Relaxed structures from a DFT study of Ir(cyclo[C(CH2)CHCHCHCH])(cod) adsorbed on Ir(211)

They can include metastable forms and reference structures, such as a clean host or a free molecule. Learned potentials proposed many of the starting structures, and made any amorphous part.

A slab (C14H18Ir121), relaxed in rev-vdW-DF2 with the first 60 atoms held:
153
Lattice="13.643 0 0 -2.7286 13.3674 0 0 0 27.5" pbc="T T F"
Ir 6.822 0 6
Ir -0.273 1.337 6
Ir 6.276 2.674 6
Ir -0.819 4.01 6
Ir 5.73 5.347 6
Ir -1.364 6.684 6
Ir 5.184 8.02 6
Ir -1.91 9.357 6
Ir 4.639 10.694 6
Ir -2.456 12.031 6
Ir 2.183 0.446 6.788
Ir 8.732 1.782 6.788
Ir 1.637 3.119 6.788
Ir 8.186 4.456 6.788
Ir 1.091 5.792 6.788
Ir 7.64 7.129 6.788
Ir 0.546 8.466 6.788
Ir 7.094 9.803 6.788
Ir 0 11.139 6.788
Ir 6.549 12.476 6.788
Ir 11.187 0.891 7.575
Ir 4.093 2.228 7.575
Ir 10.642 3.565 7.575
Ir 3.547 4.901 7.575
Ir 10.096 6.238 7.575
Ir 3.002 7.575 7.575
Ir 9.55 8.912 7.575
Ir 2.456 10.248 7.575
Ir 9.004 11.585 7.575
Ir 1.91 12.922 7.575
Ir 0 0 8.363
Ir 6.549 1.337 8.363
Ir -0.546 2.674 8.363
Ir 6.003 4.01 8.363
Ir -1.091 5.347 8.363
Ir 5.457 6.684 8.363
Ir -1.637 8.02 8.363
Ir 4.912 9.357 8.363
Ir -2.183 10.694 8.363
Ir 4.366 12.031 8.363
Ir 9.004 0.446 9.151
Ir 1.91 1.782 9.151
Ir 8.459 3.119 9.151
Ir 1.364 4.456 9.151
Ir 7.913 5.792 9.151
Ir 0.819 7.129 9.151
Ir 7.367 8.466 9.151
Ir 0.273 9.803 9.151
Ir 6.822 11.139 9.151
Ir -0.273 12.476 9.151
Ir 4.366 0.891 9.938
Ir 10.914 2.228 9.938
Ir 3.82 3.565 9.938
Ir 10.369 4.901 9.938
Ir 3.274 6.238 9.938
Ir 9.823 7.575 9.938
Ir 2.729 8.912 9.938
Ir 9.277 10.248 9.938
Ir 2.183 11.585 9.938
Ir 8.732 12.922 9.938
Ir 13.35 1.325 10.729
Ir 6.256 2.667 10.721
Ir 12.797 4.011 10.71
Ir 5.702 5.339 10.72
Ir 12.251 6.682 10.709
Ir 5.161 8.018 10.718
Ir 11.706 9.357 10.717
Ir 4.617 10.691 10.718
Ir 11.167 12.023 10.719
Ir 4.07 13.364 10.723
Ir 1.057 5.784 11.449
Ir 2.153 0.418 11.516
Ir 8.705 1.777 11.459
Ir 1.597 3.098 11.474
Ir 8.147 4.444 11.457
Ir 7.603 7.122 11.456
Ir 0.513 8.469 11.455
Ir 7.062 9.803 11.456
Ir -0.035 11.144 11.478
Ir 6.52 12.476 11.461
Ir 11.18 0.894 12.256
Ir 4.1 2.193 12.294
Ir 10.643 3.561 12.269
Ir 3.554 4.885 12.258
Ir 10.1 6.231 12.262
Ir 3.006 7.584 12.252
Ir 9.553 8.915 12.26
Ir 2.456 10.267 12.268
Ir 9 11.614 12.29
Ir 1.917 12.928 12.273
Ir 6.55 1.332 13.145
Ir 13.068 2.692 13.15
Ir 5.982 4.004 13.14
Ir 12.546 5.346 13.106
Ir 5.452 6.679 13.142
Ir 11.996 8.014 13.138
Ir 4.902 9.351 13.136
Ir 11.445 10.691 13.111
Ir 4.381 12.037 13.146
Ir 0.003 0.006 13.18
Ir 8.99 0.439 13.782
Ir 1.853 1.827 13.827
Ir 8.423 3.122 13.777
Ir 1.346 4.482 13.781
Ir 7.883 5.782 13.777
Ir 0.791 7.121 13.775
Ir 7.338 8.467 13.777
Ir 0.252 9.749 13.758
Ir 6.8 11.128 13.784
Ir -0.301 12.438 13.933
Ir 3.709 3.585 14.506
Ir 10.252 4.917 14.5
Ir 3.179 6.226 14.497
Ir 9.708 7.559 14.498
Ir 2.649 8.846 14.492
Ir 9.171 10.206 14.507
Ir 2.211 11.531 14.519
Ir 8.693 12.885 14.541
Ir 4.264 0.913 14.578
Ir 10.804 2.213 14.579
Ir 13.258 1.337 15.49
H 0.38 3.93 15.928
H 11.821 4.709 16.09
C -0.041 11.551 16.088
C -0.6 12.88 16.08
H -0.656 10.658 16.218
H 11.052 12.173 16.23
C 3.269 0.449 16.405
C 1.393 11.592 16.44
C -2.025 13.092 16.453
C -0.292 3.313 16.55
C 1.734 13.013 16.59
C 10.651 1.988 16.679
H 8.476 13.284 16.668
C 11.674 0.915 16.935
H 9.624 1.623 16.859
H 3.102 1.355 16.99
C 12.12 4.069 16.962
H 1.824 10.829 17.093
H 2.628 13.352 17.11
C 0.349 2.313 17.318
H 1.441 2.305 17.264
H 10.004 3.933 17.335
C 10.89 3.284 17.438
H -2.046 13.251 17.539
H 12.425 4.801 17.736
C 12.23 0.793 18.359
H 10.973 3.059 18.518
H 9.844 13.128 18.515
C -0.253 1.779 18.612
H 11.409 0.949 19.081
H 0.533 1.29 19.207
H 13.05 2.637 19.215

A slab (C14H18Ir121), relaxed in rev-vdW-DF2 with the first 60 atoms held:
153
Lattice="13.643 0 0 -2.7286 13.3674 0 0 0 27.5" pbc="T T F"
Ir 6.822 0 6
Ir -0.273 1.337 6
Ir 6.276 2.674 6
Ir -0.819 4.01 6
Ir 5.73 5.347 6
Ir -1.364 6.684 6
Ir 5.184 8.02 6
Ir -1.91 9.357 6
Ir 4.639 10.694 6
Ir -2.456 12.031 6
Ir 2.183 0.446 6.788
Ir 8.732 1.782 6.788
Ir 1.637 3.119 6.788
Ir 8.186 4.456 6.788
Ir 1.091 5.792 6.788
Ir 7.64 7.129 6.788
Ir 0.546 8.466 6.788
Ir 7.094 9.803 6.788
Ir 0 11.139 6.788
Ir 6.549 12.476 6.788
Ir 11.187 0.891 7.575
Ir 4.093 2.228 7.575
Ir 10.642 3.565 7.575
Ir 3.547 4.901 7.575
Ir 10.096 6.238 7.575
Ir 3.002 7.575 7.575
Ir 9.55 8.912 7.575
Ir 2.456 10.248 7.575
Ir 9.004 11.585 7.575
Ir 1.91 12.922 7.575
Ir 0 0 8.363
Ir 6.549 1.337 8.363
Ir -0.546 2.674 8.363
Ir 6.003 4.01 8.363
Ir -1.091 5.347 8.363
Ir 5.457 6.684 8.363
Ir -1.637 8.02 8.363
Ir 4.912 9.357 8.363
Ir -2.183 10.694 8.363
Ir 4.366 12.031 8.363
Ir 9.004 0.446 9.151
Ir 1.91 1.782 9.151
Ir 8.459 3.119 9.151
Ir 1.364 4.456 9.151
Ir 7.913 5.792 9.151
Ir 0.819 7.129 9.151
Ir 7.367 8.466 9.151
Ir 0.273 9.803 9.151
Ir 6.822 11.139 9.151
Ir -0.273 12.476 9.151
Ir 4.366 0.891 9.938
Ir 10.914 2.228 9.938
Ir 3.82 3.565 9.938
Ir 10.369 4.901 9.938
Ir 3.274 6.238 9.938
Ir 9.823 7.575 9.938
Ir 2.729 8.912 9.938
Ir 9.277 10.248 9.938
Ir 2.183 11.585 9.938
Ir 8.732 12.922 9.938
Ir 13.341 1.33 10.716
Ir 6.253 2.672 10.719
Ir 12.799 4.002 10.717
Ir 5.705 5.343 10.718
Ir 12.261 6.682 10.733
Ir 5.161 8.018 10.72
Ir 11.708 9.356 10.716
Ir 4.611 10.69 10.721
Ir 11.158 12.028 10.717
Ir 4.068 13.365 10.717
Ir 7.619 7.124 11.45
Ir 7.065 9.799 11.449
Ir 2.146 0.438 11.451
Ir 8.699 1.786 11.46
Ir 1.601 3.117 11.459
Ir 8.159 4.454 11.456
Ir 1.058 5.8 11.496
Ir 0.514 8.445 11.495
Ir -0.032 11.127 11.459
Ir 6.511 12.474 11.456
Ir 11.189 0.902 12.27
Ir 4.096 2.238 12.251
Ir 10.645 3.591 12.284
Ir 3.548 4.921 12.271
Ir 10.103 6.224 12.255
Ir 2.981 7.575 12.285
Ir 9.557 8.903 12.269
Ir 2.462 10.226 12.284
Ir 9.011 11.566 12.289
Ir 1.919 12.915 12.254
Ir 6.536 1.336 13.136
Ir 13.089 2.667 13.131
Ir 6.01 4.02 13.147
Ir 5.474 6.695 13.124
Ir 4.897 9.369 13.13
Ir -2.181 10.689 13.122
Ir 4.36 12.032 13.142
Ir 10.906 13.362 13.138
Ir 12.548 5.328 13.154
Ir -1.63 8.017 13.155
Ir 8.972 0.458 13.779
Ir 1.883 1.766 13.778
Ir 8.441 3.125 13.779
Ir 1.359 4.409 13.782
Ir 7.892 5.803 13.764
Ir 7.309 8.479 13.759
Ir 0.244 9.844 13.786
Ir 6.785 11.144 13.775
Ir -0.302 12.475 13.78
Ir 0.732 7.059 14.097
Ir 4.264 0.871 14.493
Ir 10.812 2.2 14.508
Ir 3.744 3.49 14.488
Ir 3.292 6.187 14.521
Ir 9.718 7.604 14.515
Ir 9.164 10.256 14.515
Ir 2.076 11.613 14.5
Ir 8.61 12.918 14.505
Ir 10.288 4.933 14.626
Ir 2.638 8.929 14.556
Ir 12.09 6.693 15.536
C 1.317 7.019 16.302
H 7.808 5.738 16.439
C 2.542 6.17 16.467
C 3.698 7.024 16.548
C 9.764 8.304 16.465
C 1.802 8.428 16.472
H 11.75 9.119 16.539
H 9.451 9.413 16.484
C 3.244 8.426 16.585
C 9.855 5.172 16.721
H 9.645 4.104 16.918
H 2.468 5.181 16.922
C 0.075 6.499 16.897
H 4.679 6.713 16.907
C 11.215 8.208 16.853
H 1.15 9.205 16.874
H 7.726 7.944 16.999
H 3.84 9.224 17.028
H 0.167 5.414 17.057
C 8.629 5.988 17.137
C 11.198 5.569 17.23
H 11.837 4.677 17.279
C 8.712 7.537 17.275
H -0.144 6.997 17.846
H 8.295 5.598 18.119
H 8.853 7.79 18.341
C 11.425 7.877 18.329
C 11.254 6.364 18.555
H -1.223 8.217 18.649
H 10.716 8.464 18.939
H 10.341 6.152 19.135
H 12.085 5.976 19.163
